Relaxed point defects in ZrCa2O4 (Pbam)

Each is one defect in a periodic cell, named by the atoms that it adds and removes. Nearby atoms may have rearranged, and its site needn't be the most stable one. Unless it was free, the lattice is the bulk crystal's, which may come from another functional.

One O vacancy (Ca24O47Zr12, charge +2), loosely relaxed in r2SCAN:
83
Lattice="5.7162 -9.8523 0 5.7162 9.8523 0 5.7162 0 9.8665" pbc="T T T"
O 4.98 -7.986 0.04
O 6.493 -1.908 0.012
Zr 5.698 0.006 0.018
O 2.071 2.993 0.037
O 7.812 3.007 0.002
O 6.571 8.05 0.067
Ca 6.088 -6.603 1.642
O 4.178 -5.359 1.643
O 7.293 -4.472 1.643
Ca 5.376 -3.191 1.643
Ca 2.56 -1.934 1.643
Ca 8.185 -1.778 1.643
O 10.194 -0.43 1.642
O 4.313 -0.332 1.642
O 7.019 0.415 1.642
Ca 8.972 1.77 1.643
Ca 3.416 1.998 1.642
Ca 6.172 3.194 1.643
O 4.166 4.448 1.643
O 7.301 5.4 1.642
Ca 5.359 6.721 1.642
O 7.787 -6.86 3.249
O 10.696 1.867 3.246
O 6.571 8.052 3.217
Zr 8.586 -4.916 3.296
O 3.684 -3.027 3.3
O 9.408 -2.997 3.286
O 6.492 -1.908 3.274
Zr 5.698 0.005 3.266
O 4.973 1.946 3.303
O 7.812 3.006 3.283
Zr 8.599 4.914 3.301
Zr 11.208 -0.09 3.486
Ca 8.945 -8.085 4.919
O 9.882 -5.352 4.93
O 7.277 -4.483 4.918
Ca 5.328 -3.171 4.932
Ca 8.141 -1.845 4.943
O 4.391 -0.41 4.913
O 7.022 0.43 4.916
O 12.659 0.443 4.921
Ca 11.821 3.114 4.927
Ca 6.088 3.174 4.932
O 9.884 4.456 4.937
O 7.273 5.363 4.92
Ca 8.194 8.094 4.926
Ca 11.057 -3.201 4.958
O 10.015 -0.451 4.998
Ca 8.928 1.825 4.959
Zr 5.742 0.026 6.483
O 10.625 -7.942 6.569
Zr 8.572 -4.931 6.577
O 9.366 -3.023 6.582
O 6.484 -1.908 6.594
O 12.2 -1.907 6.557
O 10.625 1.912 6.582
O 7.769 3.005 6.589
O 13.485 3.005 6.563
Zr 8.572 4.921 6.575
O 9.366 6.829 6.569
Zr 11.456 0.027 6.67
Ca 11.821 -6.739 8.226
O 9.885 -5.396 8.214
O 12.993 -4.483 8.233
Ca 11.044 -3.17 8.22
Ca 8.194 -1.758 8.224
Ca 13.856 -1.845 8.208
O 15.731 -0.451 8.154
O 10.106 -0.41 8.239
O 6.944 0.443 8.231
O 12.74 0.431 8.235
Ca 8.945 1.768 8.233
Ca 14.644 1.826 8.193
Ca 11.804 3.174 8.22
O 9.882 4.5 8.221
O 12.989 5.362 8.231
Ca 11.059 6.651 8.194
Zr 16.927 -0.09 9.666
O 10.689 1.947 9.849
Zr 8.6 -4.938 9.851
O 9.401 -3.026 9.851
O 15.123 -2.996 9.865
Zr 8.586 4.937 9.856

One O vacancy (Ca24O47Zr12), loosely relaxed in r2SCAN:
83
Lattice="5.7162 -9.8523 0 5.7162 9.8523 0 5.7162 0 9.8665" pbc="T T T"
Zr 8.577 -4.91 0
Zr 5.723 0 0.01
O 4.925 1.918 0.008
O 6.511 7.947 0.001
Ca 6.1 -6.712 1.643
O 4.165 -5.367 1.643
O 7.275 -4.471 1.643
Ca 5.345 -3.151 1.643
Ca 2.5 -1.803 1.643
Ca 8.195 -1.772 1.643
O 4.431 -0.448 1.643
O 10.167 -0.43 1.643
O 7.046 0.43 1.643
Ca 3.241 1.786 1.643
Ca 8.964 1.789 1.643
Ca 6.101 3.165 1.643
O 4.171 4.504 1.643
O 7.274 5.369 1.643
Ca 5.345 6.716 1.642
O 7.785 -6.818 3.289
Zr 8.577 -4.91 3.285
O 3.659 -3.017 3.291
O 9.376 -2.99 3.29
O 6.515 -1.917 3.287
O 12.227 -1.906 3.284
Zr 5.723 -0.001 3.277
Zr 11.399 -0.016 3.324
O 4.925 1.918 3.278
O 10.633 1.909 3.296
O 7.778 3.012 3.287
Zr 8.577 4.923 3.293
Ca 8.938 -8.092 4.91
O 9.887 -5.34 4.93
O 7.269 -4.48 4.933
Ca 5.332 -3.15 4.93
Ca 11.053 -3.159 4.94
Ca 8.184 -1.785 4.94
O 4.407 -0.431 4.912
O 7.026 0.432 4.928
Ca 8.945 1.788 4.947
Ca 11.812 3.145 4.932
Ca 6.087 3.157 4.929
O 9.884 4.489 4.935
O 7.264 5.356 4.931
Ca 8.191 8.094 4.922
O 10.102 -0.425 4.958
O 12.719 0.44 4.955
O 10.628 -7.934 6.561
O 7.775 -6.838 6.57
Zr 8.573 -4.922 6.576
O 9.365 -3.006 6.584
O 6.502 -1.915 6.578
O 12.218 -1.914 6.574
Zr 5.712 0.006 6.553
Zr 11.428 0.007 6.6
O 10.628 1.919 6.592
O 7.774 3.015 6.582
Zr 8.573 4.93 6.576
O 9.365 6.846 6.568
Ca 11.812 -6.708 8.221
O 9.884 -5.364 8.217
O 12.986 -4.48 8.219
Ca 11.048 -3.151 8.222
Ca 8.191 -1.757 8.231
Ca 13.9 -1.785 8.212
O 10.122 -0.429 8.239
O 15.818 -0.424 8.193
O 7.004 0.44 8.196
O 12.741 0.432 8.224
Ca 8.938 1.76 8.243
Ca 14.661 1.787 8.206
Ca 11.802 3.157 8.224
O 9.887 4.512 8.222
O 12.98 5.356 8.221
Ca 11.053 6.693 8.212
Zr 17.113 -0.017 9.829
O 10.633 -7.943 9.857
Zr 8.577 -4.929 9.86
O 9.375 -3.017 9.861
O 15.092 -2.99 9.862
O 12.23 -1.917 9.864
O 7.785 3.034 9.864
O 13.494 3.012 9.865

One O vacancy (Ca24O47Zr12, charge +1, atomic moments summing to 0.3 μB), loosely relaxed in r2SCAN:
83
Lattice="5.7162 -9.8523 0 5.7162 9.8523 0 5.7162 0 9.8665" pbc="T T T"
O 4.941 -7.953 0.011
O 6.505 -1.912 0.003
Zr 5.713 0.002 0.016
O 2.068 3.014 0.014
O 7.79 3.012 -0.001
O 6.532 7.981 0.025
Ca 6.088 -6.657 1.643
O 4.169 -5.361 1.643
O 7.279 -4.476 1.643
Ca 5.356 -3.166 1.643
Ca 2.515 -1.857 1.643
Ca 8.191 -1.777 1.643
O 4.383 -0.404 1.643
O 10.172 -0.428 1.643
O 7.035 0.425 1.642
Ca 8.965 1.785 1.643
Ca 3.314 1.872 1.643
Ca 6.128 3.176 1.643
O 4.165 4.475 1.643
O 7.282 5.381 1.643
Ca 5.348 6.712 1.643
O 7.785 -6.838 3.272
Zr 8.579 -4.915 3.29
O 3.666 -3.017 3.292
O 9.387 -2.996 3.287
O 6.505 -1.913 3.283
Zr 5.713 0.002 3.27
O 4.941 1.929 3.288
O 10.657 1.899 3.275
O 7.789 3.011 3.287
Zr 8.584 4.922 3.294
O 6.532 7.98 3.261
Zr 11.314 -0.047 3.396
Ca 8.945 -8.084 4.92
O 9.884 -5.347 4.931
O 7.271 -4.481 4.927
Ca 5.329 -3.158 4.932
Ca 11.057 -3.176 4.945
Ca 8.171 -1.809 4.939
O 4.403 -0.42 4.917
O 7.027 0.433 4.925
O 12.699 0.44 4.936
Ca 8.941 1.809 4.948
Ca 11.816 3.139 4.93
Ca 6.086 3.167 4.93
O 9.882 4.478 4.935
O 7.268 5.361 4.927
Ca 8.193 8.09 4.927
O 10.081 -0.435 4.953
Zr 5.733 0.017 6.519
O 10.63 -7.938 6.568
Zr 8.572 -4.925 6.575
O 9.366 -3.012 6.58
O 6.496 -1.91 6.583
O 12.212 -1.909 6.569
Zr 11.449 0.018 6.635
O 10.63 1.916 6.584
O 7.772 3.011 6.583
O 13.489 3.011 6.569
Zr 8.572 4.927 6.577
O 9.366 6.84 6.572
Ca 11.816 -6.714 8.223
O 9.882 -5.374 8.217
O 12.988 -4.481 8.226
Ca 11.046 -3.158 8.22
Ca 8.193 -1.762 8.225
Ca 13.887 -1.809 8.213
O 10.118 -0.419 8.236
O 15.797 -0.435 8.2
O 6.984 0.44 8.217
O 12.743 0.433 8.227
Ca 8.944 1.768 8.232
Ca 14.657 1.809 8.205
Ca 11.802 3.167 8.222
O 9.884 4.506 8.222
O 12.985 5.361 8.225
Ca 11.057 6.677 8.207
Zr 17.03 -0.046 9.756
Zr 8.584 -4.93 9.858
O 9.382 -3.016 9.86
O 15.103 -2.996 9.865
O 10.657 1.929 9.865
Zr 8.579 4.938 9.862
